Relaxed surfaces of MgZnTa4O12 (Cmmm)

Miller indices refer to the conventional cell with roughly a = 6.7 Å, b = 6.7 Å, c = 9.2 Å. A slab's termination, or an adsorbate's site, needn't be the most stable one. Unless it was free, the lattice is the bulk crystal's, which may come from another functional.

A (100) slab (4 Mg, 48 O, 16 Ta and 4 Zn atoms), relaxed in r2SCAN:
72
Lattice="6.6734 0 0 0 9.192 0 0 0 27.7054" pbc="T T F"
O 0 2.9 7.303
O 0 6.292 7.303
O 0 0 7.387
Zn 0 4.596 8.061
Ta 0 1.547 8.525
Ta 0 7.645 8.525
O 2.055 1.647 8.648
O 4.619 1.647 8.648
O 2.055 7.545 8.648
O 4.619 7.545 8.648
O 2.109 4.596 8.651
O 4.564 4.596 8.651
Mg 3.337 0 8.998
Ta 3.337 3.049 9.026
Ta 3.337 6.143 9.026
O 0 0 9.928
O 0 2.876 10.114
O 0 6.316 10.114
O 3.337 3.001 10.855
O 3.337 6.191 10.855
O 3.337 0 11.001
Mg 0 0 11.919
Ta 0 3.05 11.966
Ta 0 6.142 11.966
O 1.268 4.596 12.108
O 5.405 4.596 12.108
O 1.37 1.62 12.156
O 5.303 1.62 12.156
O 1.37 7.572 12.156
O 5.303 7.572 12.156
Ta 3.337 1.527 12.337
Ta 3.337 7.665 12.337
Zn 3.337 4.596 12.45
O 3.337 0 13.557
O 3.337 2.96 13.606
O 3.337 6.231 13.606
O 0 0 14.149
O 0 2.96 14.099
O 0 6.231 14.099
Zn 0 4.596 15.255
Ta 0 1.527 15.368
Ta 0 7.665 15.368
O 1.967 1.62 15.549
O 4.707 1.62 15.549
O 1.967 7.572 15.549
O 4.707 7.572 15.549
O 2.068 4.596 15.597
O 4.605 4.596 15.597
Ta 3.337 3.05 15.739
Ta 3.337 6.142 15.739
Mg 3.337 0 15.786
O 0 0 16.704
O 0 3.001 16.85
O 0 6.191 16.85
O 3.337 2.876 17.591
O 3.337 6.316 17.591
O 3.337 0 17.777
Mg 0 0 18.707
Ta 0 3.049 18.68
Ta 0 6.143 18.68
O 1.282 1.647 19.058
O 5.391 1.647 19.058
O 1.228 4.596 19.054
O 5.446 4.596 19.054
O 1.282 7.545 19.058
O 5.391 7.545 19.058
Ta 3.337 1.547 19.18
Ta 3.337 7.645 19.18
Zn 3.337 4.596 19.645
O 3.337 0 20.318
O 3.337 2.9 20.403
O 3.337 6.292 20.403

A (010) slab (4 Mg, 48 O, 16 Ta and 4 Zn atoms), relaxed in r2SCAN:
72
Lattice="6.7095 0 0 0 9.192 0 0 0 27.6111" pbc="T T F"
O 0 4.596 7.336
O 0 1.615 7.371
O 0 7.577 7.371
Mg 0 0 8.496
Ta 0 3.037 8.46
Ta 0 6.155 8.46
O 2.06 2.943 8.627
O 4.649 2.943 8.627
O 2.06 6.249 8.627
O 4.649 6.249 8.627
O 2.13 0 8.677
O 4.579 0 8.677
Ta 3.355 1.553 9.015
Zn 3.355 4.596 9.023
Ta 3.355 7.639 9.015
O 0 4.596 9.893
O 0 1.633 10.056
O 0 7.559 10.056
O 3.355 1.576 10.85
O 3.355 7.616 10.85
O 3.355 4.596 10.99
Zn 0 4.596 11.81
Ta 0 1.542 11.936
Ta 0 7.65 11.936
O 1.267 0 12.072
O 5.443 0 12.072
O 1.391 2.95 12.113
O 5.318 2.95 12.113
O 1.391 6.242 12.113
O 5.318 6.242 12.113
Mg 3.355 0 12.31
Ta 3.355 3.066 12.328
Ta 3.355 6.126 12.328
O 3.355 4.596 13.54
O 3.355 1.612 13.555
O 3.355 7.58 13.555
O 0 1.612 14.056
O 0 4.596 14.071
O 0 7.58 14.056
Mg 0 0 15.302
Ta 0 3.066 15.283
Ta 0 6.126 15.283
O 2.088 0 15.539
O 4.622 0 15.539
O 1.963 2.95 15.499
O 4.746 2.95 15.499
O 1.963 6.242 15.499
O 4.746 6.242 15.499
Ta 3.355 1.542 15.675
Ta 3.355 7.65 15.675
Zn 3.355 4.596 15.801
O 0 4.596 16.621
O 0 1.576 16.761
O 0 7.616 16.761
O 3.355 1.633 17.555
O 3.355 7.559 17.555
O 3.355 4.596 17.718
Ta 0 1.553 18.596
Zn 0 4.596 18.588
Ta 0 7.639 18.596
O 1.225 0 18.934
O 5.485 0 18.934
O 1.294 2.943 18.984
O 5.415 2.943 18.984
O 1.294 6.249 18.984
O 5.415 6.249 18.984
Mg 3.355 0 19.115
Ta 3.355 3.037 19.152
Ta 3.355 6.155 19.152
O 3.355 1.615 20.24
O 3.355 7.577 20.24
O 3.355 4.596 20.275

A (110) slab (3 Mg, 36 O, 12 Ta and 3 Zn atoms), relaxed in r2SCAN with the first 24 atoms held:
54
Lattice="4.7316 0 0 0 9.192 0 0 0 28.6528" pbc="T T F"
O 0.927 1.612 11.74
O 0.868 4.596 11.68
O 0.927 7.58 11.74
O 3.299 2.965 12.182
O 3.299 6.227 12.182
O 3.225 0 12.255
Ta 2.327 1.542 13.148
Zn 2.327 4.596 13.148
Ta 2.327 7.65 13.148
O 1.43 0 14.041
O 1.356 2.965 14.115
O 1.356 6.227 14.115
O 3.728 1.612 14.556
O 3.787 4.596 14.616
O 3.728 7.58 14.556
Mg 4.68 0 15.514
Ta 4.68 3.05 15.514
Ta 4.68 6.142 15.514
O 0.842 4.596 16.412
O 0.901 1.612 16.471
O 0.901 7.58 16.471
O 3.274 2.965 16.913
O 3.274 6.227 16.913
O 3.2 0 16.987
O 2.995 2.857 7.361
O 2.995 6.335 7.361
O 3.007 0 7.485
Zn 3.153 4.596 7.902
Ta 2.415 1.53 8.512
Ta 2.415 7.662 8.512
O 1.209 0 9.172
O 1.099 2.784 9.27
O 1.099 6.408 9.27
O 3.618 1.57 9.927
O 3.805 4.596 9.861
O 3.618 7.622 9.927
Mg 4.723 0 10.789
Ta 4.728 3.064 10.781
Ta 4.728 6.128 10.781
Ta 2.318 1.522 17.878
Zn 2.392 4.596 17.887
Ta 2.318 7.67 17.878
O 1.35 0 18.751
O 1.271 2.976 18.806
O 1.271 6.216 18.806
O 3.546 1.647 19.342
O 3.546 7.545 19.342
O 3.527 4.596 19.537
Ta 0.036 3.054 20.205
Ta 0.036 6.138 20.205
Mg 4.688 0 20.314
O 0.677 4.596 21.175
O 0.431 1.673 21.296
O 0.431 7.519 21.296

A (110) slab (2 Mg, 24 O, 8 Ta and 2 Zn atoms), relaxed in RPBE with the first 12 atoms held:
36
Lattice="4.8267 0 0 0 9.3066 0 0 0 24.1137" pbc="T T F"
Mg 4.796 0 10.856
Ta 4.796 3.083 10.856
Ta 4.796 6.224 10.856
O 0.944 1.648 11.837
O 0.866 4.653 11.759
O 0.944 7.659 11.837
O 3.366 2.98 12.277
O 3.366 6.326 12.277
O 3.272 0 12.37
Ta 2.367 1.564 13.269
Zn 2.367 4.653 13.269
Ta 2.367 7.742 13.269
O 2.987 2.88 7.359
O 2.987 6.426 7.359
O 3.017 0 7.5
Zn 3.185 4.653 7.862
Ta 2.432 1.546 8.553
Ta 2.432 7.761 8.553
O 1.22 0 9.216
O 1.094 2.782 9.334
O 1.094 6.525 9.334
O 3.897 4.653 9.92
O 3.663 1.592 9.97
O 3.663 7.715 9.97
O 1.399 0 14.146
O 1.278 2.999 14.229
O 1.278 6.308 14.229
O 3.596 1.694 14.757
O 3.596 7.612 14.757
O 3.589 4.653 14.94
Ta 0.01 3.095 15.631
Ta 0.01 6.212 15.631
Mg 4.807 0 15.746
O 0.633 4.653 16.63
O 0.391 1.707 16.751
O 0.391 7.599 16.751

A (110) slab (2 Mg, 24 O, 8 Ta and 2 Zn atoms), relaxed in RPBE with the first 21 atoms held:
36
Lattice="4.8267 0 0 0 9.3066 0 0 0 24.1137" pbc="T T F"
O 2.987 2.88 6.109
O 2.987 6.426 6.109
O 3.017 0 6.25
Zn 3.185 4.653 6.612
Ta 2.432 1.546 7.303
Ta 2.432 7.761 7.303
O 1.22 0 7.966
O 1.094 2.782 8.084
O 1.094 6.525 8.084
O 3.663 1.592 8.72
O 3.897 4.653 8.67
O 3.663 7.715 8.72
Mg 4.796 0 9.606
Ta 4.796 3.083 9.606
Ta 4.796 6.224 9.606
O 0.866 4.653 10.509
O 0.944 1.648 10.587
O 0.944 7.659 10.587
O 3.366 2.98 11.027
O 3.366 6.326 11.027
O 3.272 0 11.12
Ta 2.389 1.541 12.021
Zn 2.505 4.653 12.025
Ta 2.389 7.766 12.021
O 1.415 0 12.911
O 1.318 2.988 12.99
O 1.318 6.318 12.99
O 3.636 1.685 13.489
O 3.636 7.621 13.489
O 3.63 4.653 13.714
Ta 0.053 3.093 14.384
Ta 0.053 6.213 14.384
Mg 4.812 0 14.505
O 0.693 4.653 15.372
O 0.402 1.704 15.512
O 0.402 7.603 15.512

A (110) slab with H added as an adsorbate (1 H, 4 Mg, 48 O, 16 Ta and 4 Zn atoms), relaxed in RPBE with the first 42 atoms held:
73
Lattice="-9.6535 0 0 -4.8267 -9.3066 0 0 0 24.1137" pbc="T T F"
O -11.493 -6.426 6.109
O -6.667 -6.426 6.109
O -6.667 -2.88 6.109
O -1.84 -2.88 6.109
O -6.637 0 6.25
O -1.81 0 6.25
Zn -11.295 -4.653 6.612
Zn -6.469 -4.653 6.612
Ta -12.048 -7.761 7.303
Ta -7.221 -7.761 7.303
Ta -7.221 -1.546 7.303
Ta -2.395 -1.546 7.303
O -8.433 0 7.966
O -3.606 0 7.966
O -8.56 -6.525 8.084
O -3.733 -6.525 8.084
O -8.56 -2.782 8.084
O -3.733 -2.782 8.084
O -10.817 -7.715 8.72
O -5.99 -7.715 8.72
O -10.584 -4.653 8.67
O -5.757 -4.653 8.67
O -5.99 -1.592 8.72
O -1.163 -1.592 8.72
Ta -9.684 -6.224 9.606
Ta -4.858 -6.224 9.606
Ta -9.684 -3.083 9.606
Ta -4.858 -3.083 9.606
Mg -4.858 0 9.606
Mg -0.031 0 9.606
O -8.787 -4.653 10.509
O -3.961 -4.653 10.509
O -13.536 -7.659 10.587
O -8.71 -7.659 10.587
O -8.71 -1.648 10.587
O -3.883 -1.648 10.587
O -11.114 -6.326 11.027
O -6.288 -6.326 11.027
O -11.114 -2.98 11.027
O -6.288 -2.98 11.027
O -6.382 0 11.12
O -1.555 0 11.12
Zn -12.035 -4.646 11.882
Ta -12.125 -7.774 11.994
Ta -7.263 -7.788 12.003
Zn -7.121 -4.651 12
Ta -7.27 -1.538 12.015
Ta -2.459 -1.549 12.026
O -13.066 -9.296 12.936
O -8.24 -9.305 12.943
O -8.359 -6.269 12.974
O -3.487 -6.34 13.011
O -8.33 -2.978 13.026
O -3.503 -2.992 12.995
O -10.805 -7.676 13.543
O -6.02 -7.6 13.484
O -10.818 -4.674 13.538
O -5.992 -1.679 13.48
O -1.182 -1.692 13.534
O -6.023 -4.646 13.739
Ta -9.733 -6.128 14.205
Ta -4.78 -6.205 14.387
Ta -4.769 -3.087 14.396
Ta -9.598 -3.033 14.409
Mg -4.906 -0.045 14.423
Mg -4.828 -9.277 14.485
O -9.131 -4.694 15.398
O -4.094 -4.647 15.365
O -9.15 -1.669 15.519
O -4.433 -1.688 15.529
O -9.349 -7.614 15.583
O -4.486 -7.584 15.553
H -8.893 -7.481 16.426

A (110) slab with H added as an adsorbate (1 H, 4 Mg, 48 O, 16 Ta and 4 Zn atoms, net moment 1 μB), relaxed in RPBE with the first 48 atoms held:
73
Lattice="-9.6535 0 0 -4.8267 -9.3066 0 0 0 24.1137" pbc="T T F"
O -9.263 -7.599 6.112
O -4.436 -7.599 6.112
O -9.263 -1.707 6.112
O -4.436 -1.707 6.112
O -9.02 -4.653 6.234
O -4.194 -4.653 6.234
Mg -4.846 0 7.118
Mg -0.02 0 7.118
Ta -9.643 -6.212 7.233
Ta -4.817 -6.212 7.233
Ta -9.643 -3.095 7.233
Ta -4.817 -3.095 7.233
O -10.891 -4.653 7.924
O -6.065 -4.653 7.924
O -10.885 -7.612 8.107
O -6.058 -7.612 8.107
O -6.058 -1.694 8.107
O -1.231 -1.694 8.107
O -8.376 -6.308 8.635
O -3.549 -6.308 8.635
O -8.376 -2.999 8.635
O -3.549 -2.999 8.635
O -8.255 0 8.717
O -3.428 0 8.717
Ta -12.113 -7.742 9.594
Ta -7.287 -7.742 9.594
Zn -7.287 -4.653 9.594
Zn -2.46 -4.653 9.594
Ta -7.287 -1.564 9.594
Ta -2.46 -1.564 9.594
O -6.382 0 10.493
O -1.555 0 10.493
O -11.114 -6.326 10.587
O -6.288 -6.326 10.587
O -11.114 -2.98 10.587
O -6.288 -2.98 10.587
O -13.536 -7.659 11.027
O -8.71 -7.659 11.027
O -8.71 -1.648 11.027
O -3.883 -1.648 11.027
O -8.787 -4.653 11.105
O -3.961 -4.653 11.105
Ta -9.684 -6.224 12.008
Ta -4.858 -6.224 12.008
Ta -9.684 -3.083 12.008
Ta -4.858 -3.083 12.008
Mg -4.858 0 12.008
Mg -0.031 0 12.008
O -10.796 -7.735 12.934
O -5.941 -1.598 12.94
O -1.169 -1.533 12.917
O -5.978 -7.705 12.956
O -10.629 -4.647 12.999
O -5.758 -4.636 12.986
O -3.699 -6.502 13.519
O -8.542 -6.533 13.58
O -3.67 -2.863 13.604
O -8.573 -2.764 13.555
O -3.573 -0.013 13.551
O -13.27 -9.301 13.687
Ta -2.493 -1.454 14.204
Ta -12.051 -7.765 14.33
Ta -7.223 -1.547 14.324
Ta -7.199 -7.691 14.375
Zn -11.43 -4.733 14.799
Zn -6.416 -4.604 14.948
O -6.625 -0.008 15.382
O -1.961 -0.012 15.443
O -6.557 -6.388 15.53
O -11.588 -6.439 15.585
O -6.707 -2.86 15.562
O -1.916 -2.911 15.609
H -1.452 -2.712 16.437

A (110) slab with H added as an adsorbate (1 H, 4 Mg, 48 O, 16 Ta and 4 Zn atoms, net moment 0.4 μB), relaxed in RPBE with the first 42 atoms held:
73
Lattice="-9.6535 0 0 -4.8267 -9.3066 0 0 0 24.1137" pbc="T T F"
O -11.493 -6.426 6.109
O -6.667 -6.426 6.109
O -6.667 -2.88 6.109
O -1.84 -2.88 6.109
O -6.637 0 6.25
O -1.81 0 6.25
Zn -11.295 -4.653 6.612
Zn -6.469 -4.653 6.612
Ta -12.048 -7.761 7.303
Ta -7.221 -7.761 7.303
Ta -7.221 -1.546 7.303
Ta -2.395 -1.546 7.303
O -8.433 0 7.966
O -3.606 0 7.966
O -8.56 -6.525 8.084
O -3.733 -6.525 8.084
O -8.56 -2.782 8.084
O -3.733 -2.782 8.084
O -10.817 -7.715 8.72
O -5.99 -7.715 8.72
O -10.584 -4.653 8.67
O -5.757 -4.653 8.67
O -5.99 -1.592 8.72
O -1.163 -1.592 8.72
Ta -9.684 -6.224 9.606
Ta -4.858 -6.224 9.606
Ta -9.684 -3.083 9.606
Ta -4.858 -3.083 9.606
Mg -4.858 0 9.606
Mg -0.031 0 9.606
O -8.787 -4.653 10.509
O -3.961 -4.653 10.509
O -13.536 -7.659 10.587
O -8.71 -7.659 10.587
O -8.71 -1.648 10.587
O -3.883 -1.648 10.587
O -11.114 -6.326 11.027
O -6.288 -6.326 11.027
O -11.114 -2.98 11.027
O -6.288 -2.98 11.027
O -6.382 0 11.12
O -1.555 0 11.12
Zn -12.017 -4.653 11.816
Ta -12.123 -7.764 12.022
Ta -7.259 -7.776 12.002
Zn -7.169 -4.654 12.043
Ta -7.258 -1.53 12.001
Ta -2.468 -1.543 12.021
O -13.058 -9.301 12.931
O -3.404 -0.006 12.931
O -3.541 -6.358 12.969
O -8.348 -6.295 12.996
O -8.347 -3.012 12.995
O -3.541 -2.948 12.969
O -5.998 -7.629 13.482
O -5.998 -1.677 13.483
O -10.838 -7.618 13.553
O -1.184 -1.688 13.552
O -11.069 -4.652 13.723
O -6.068 -4.654 13.846
H -11.871 -4.65 14.302
Ta -9.581 -6.32 14.413
Ta -4.793 -6.221 14.383
Ta -4.793 -3.086 14.382
Ta -9.58 -2.987 14.412
Mg -4.824 -9.251 14.487
Mg -4.823 -0.056 14.487
O -3.911 -4.654 15.213
O -9.187 -4.654 15.373
O -9.072 -7.666 15.499
O -9.074 -1.641 15.499
O -4.45 -7.569 15.562
O -4.448 -1.738 15.562

A (100) slab (3 Mg, 36 O, 12 Ta and 3 Zn atoms), relaxed in RPBE:
54
Lattice="6.8041 0 0 0 9.3066 0 0 0 24.5643" pbc="T T F"
O 0 2.86 7.374
O 0 6.447 7.374
O 0 0 7.602
Zn 0 4.653 7.645
O 2.175 4.653 8.606
O 4.629 4.653 8.606
Ta 0 1.582 8.746
O 2.109 1.677 8.676
O 4.695 1.677 8.676
O 2.109 7.629 8.676
O 4.695 7.629 8.676
Ta 0 7.725 8.746
Mg 3.402 0 8.891
Ta 3.402 3.097 9.008
Ta 3.402 6.21 9.008
O 0 0 10.136
O 0 2.787 10.346
O 0 6.519 10.346
O 3.402 3.057 10.883
O 3.402 6.25 10.883
O 3.402 0 10.991
Mg 0 0 12.282
Ta 3.402 1.509 12.282
O 1.466 1.653 12.282
O 5.338 1.653 12.282
Ta 0 3.092 12.282
O 1.284 4.653 12.282
Zn 3.402 4.653 12.282
O 5.52 4.653 12.282
Ta 0 6.215 12.282
O 1.466 7.653 12.282
O 5.338 7.653 12.282
Ta 3.402 7.798 12.282
O 3.402 0 13.574
O 3.402 3.057 13.681
O 3.402 6.25 13.681
O 0 2.787 14.218
O 0 6.519 14.218
O 0 0 14.428
Ta 3.402 3.097 15.556
Ta 3.402 6.21 15.556
Mg 3.402 0 15.674
Ta 0 1.582 15.818
Ta 0 7.725 15.818
O 2.109 1.677 15.888
O 4.695 1.677 15.888
O 2.109 7.629 15.888
O 4.695 7.629 15.888
O 2.175 4.653 15.958
O 4.629 4.653 15.958
Zn 0 4.653 16.919
O 0 0 16.962
O 0 2.86 17.19
O 0 6.447 17.19

A (100) slab with H added as an adsorbate (1 H, 3 Mg, 36 O, 12 Ta and 3 Zn atoms, net moment 0.3 μB), relaxed in RPBE with the first 36 atoms held:
55
Lattice="6.8041 0 0 0 9.3066 0 0 0 24.5643" pbc="T T F"
O 0 2.86 6.124
O 0 6.447 6.124
O 0 0 6.352
Zn 0 4.653 6.395
O 2.109 1.677 7.426
O 4.695 1.677 7.426
O 2.175 4.653 7.356
O 4.629 4.653 7.356
O 2.109 7.629 7.426
O 4.695 7.629 7.426
Ta 0 1.582 7.496
Ta 0 7.725 7.496
Mg 3.402 0 7.641
Ta 3.402 3.097 7.758
Ta 3.402 6.21 7.758
O 0 0 8.886
O 0 2.787 9.096
O 0 6.519 9.096
O 3.402 3.057 9.633
O 3.402 6.25 9.633
O 3.402 0 9.741
Mg 0 0 11.032
Ta 3.402 1.509 11.032
O 1.466 1.653 11.032
O 5.338 1.653 11.032
Ta 0 3.092 11.032
O 1.284 4.653 11.032
Zn 3.402 4.653 11.032
O 5.52 4.653 11.032
Ta 0 6.215 11.032
O 1.466 7.653 11.032
O 5.338 7.653 11.032
Ta 3.402 7.798 11.032
O 3.402 0 12.324
O 3.402 3.057 12.431
O 3.402 6.25 12.431
O 6.8 2.819 13.013
O 6.795 6.453 13.037
O 6.799 9.278 13.138
Ta 3.393 3.169 14.3
Ta 3.406 6.193 14.296
Mg 3.404 0.041 14.406
Ta 0.021 7.871 14.401
O 2.062 7.651 14.623
O 2.092 1.728 14.657
O 4.695 1.727 14.65
Ta 6.793 1.72 14.667
O 4.731 7.643 14.66
O 2.11 4.706 14.796
O 4.66 4.701 14.828
Zn 0.05 4.744 15.375
O 6.782 0.063 15.688
O 6.792 2.97 16.01
O 0.045 6.529 16.116
H 6.118 6.681 16.734

A (100) slab with H added as an adsorbate (1 H, 3 Mg, 36 O, 12 Ta and 3 Zn atoms), relaxed in RPBE with the first 36 atoms held:
55
Lattice="6.8041 0 0 0 9.3066 0 0 0 24.5643" pbc="T T F"
O 0 2.86 6.124
O 0 6.447 6.124
O 0 0 6.352
Zn 0 4.653 6.395
O 2.109 1.677 7.426
O 4.695 1.677 7.426
O 2.175 4.653 7.356
O 4.629 4.653 7.356
O 2.109 7.629 7.426
O 4.695 7.629 7.426
Ta 0 1.582 7.496
Ta 0 7.725 7.496
Mg 3.402 0 7.641
Ta 3.402 3.097 7.758
Ta 3.402 6.21 7.758
O 0 0 8.886
O 0 2.787 9.096
O 0 6.519 9.096
O 3.402 3.057 9.633
O 3.402 6.25 9.633
O 3.402 0 9.741
Mg 0 0 11.032
Ta 3.402 1.509 11.032
O 1.466 1.653 11.032
O 5.338 1.653 11.032
Ta 0 3.092 11.032
O 1.284 4.653 11.032
Zn 3.402 4.653 11.032
O 5.52 4.653 11.032
Ta 0 6.215 11.032
O 1.466 7.653 11.032
O 5.338 7.653 11.032
Ta 3.402 7.798 11.032
O 3.402 0 12.324
O 3.402 3.057 12.431
O 3.402 6.25 12.431
O 0.003 2.857 13.03
O 0.003 6.452 13.03
O 0.002 0.002 13.391
Ta 3.406 3.143 14.306
Ta 3.407 6.166 14.306
Mg 3.413 0.001 14.38
Ta 0.006 1.703 14.548
Ta 0.006 7.608 14.546
O 2.1 1.693 14.646
O 4.718 1.696 14.647
O 2.1 7.616 14.644
O 4.718 7.615 14.646
O 2.146 4.655 14.813
O 4.668 4.655 14.814
Zn 0.006 4.656 15.734
O 0.007 0.002 15.864
O 0.008 2.832 16.049
O 0.008 6.48 16.048
H 0.002 0.004 16.831
